Relaxed surfaces of CoFe5Ga2 (P-4m2)

Miller indices refer to the conventional cell with roughly a = 4.1 Å, c = 5.8 Å. A slab's termination, or an adsorbate's site, needn't be the most stable one. Unless it was free, the lattice is the bulk crystal's, which may come from another functional.

A (001) slab (2 Co, 10 Fe and 4 Ga atoms, net moment 29.7 μB), relaxed in r2SCAN with the first 8 atoms held:
16
Lattice="3.9328 0 0 0 3.9328 0 0 0 24.9305" pbc="T T F"
Ga 1.966 0 10.087
Fe 0 1.966 10.084
Fe 0 0 11.673
Fe 1.966 1.966 11.673
Fe 1.966 0 13.261
Ga 0 1.966 13.258
Co 0 0 14.767
Fe 1.966 1.966 14.767
Ga 0 1.966 7.105
Fe 1.966 0 7.204
Co 0 0 8.565
Fe 1.966 1.966 8.553
Ga 1.966 0 16.265
Fe 0 1.966 16.28
Fe 0 0 17.871
Fe 1.966 1.966 17.891

A (113) slab (7 Co, 35 Fe and 14 Ga atoms, net moment 102.5 μB), relaxed in r2SCAN with the first 20 atoms held:
56
Lattice="5.5618 0 0 2.7809 10.387 0 0 0 25.2917" pbc="T T F"
Co 2.781 9.606 10.767
Fe 5.562 9.606 10.767
Fe 4.171 1.233 11.147
Ga 1.39 1.235 11.15
Fe 2.781 3.296 11.595
Fe 5.562 3.296 11.595
Fe 4.171 5.359 12.043
Ga 6.952 5.357 12.04
Fe 2.781 7.373 12.423
Co 5.562 7.373 12.423
Fe 4.171 9.386 12.804
Ga 6.952 9.388 12.807
Fe 2.781 1.062 13.252
Fe 5.562 1.062 13.252
Fe 1.39 3.126 13.699
Ga 4.171 3.124 13.697
Co 2.781 5.139 14.08
Fe 5.562 5.139 14.08
Ga 4.171 7.155 14.463
Fe 6.952 7.153 14.461
Ga 1.381 1.813 7.135
Fe 4.182 1.879 7.243
Fe 2.762 3.84 7.407
Co 5.555 3.802 7.538
Ga 6.931 5.85 7.728
Fe 4.181 5.776 7.988
Fe 2.834 7.84 8.292
Fe 5.522 7.834 8.355
Ga 6.958 9.873 8.632
Fe 4.186 9.912 8.797
Co 2.796 1.509 9.11
Fe 5.549 1.499 9.127
Fe 1.41 3.512 9.505
Ga 4.16 3.522 9.528
Fe 2.752 5.557 9.937
Fe 5.59 5.555 9.938
Ga 4.167 7.578 10.423
Fe 6.966 7.613 10.389
Fe 2.763 9.2 14.971
Fe 5.574 9.205 14.971
Ga 1.377 0.905 15.3
Fe 4.185 0.888 15.269
Fe 2.804 2.894 15.827
Co 5.55 2.922 15.827
Ga 1.398 5.005 16.067
Fe 4.168 4.979 16.09
Fe 2.79 7.104 16.632
Fe 5.537 7.082 16.614
Fe 4.182 9.235 17
Ga 6.928 9.159 17.221
Co 2.807 0.916 17.3
Fe 5.493 0.908 17.37
Fe 1.379 2.919 17.815
Ga 4.145 2.915 18.055
Fe 2.793 5.042 18.113
Fe 5.545 5.02 18.099
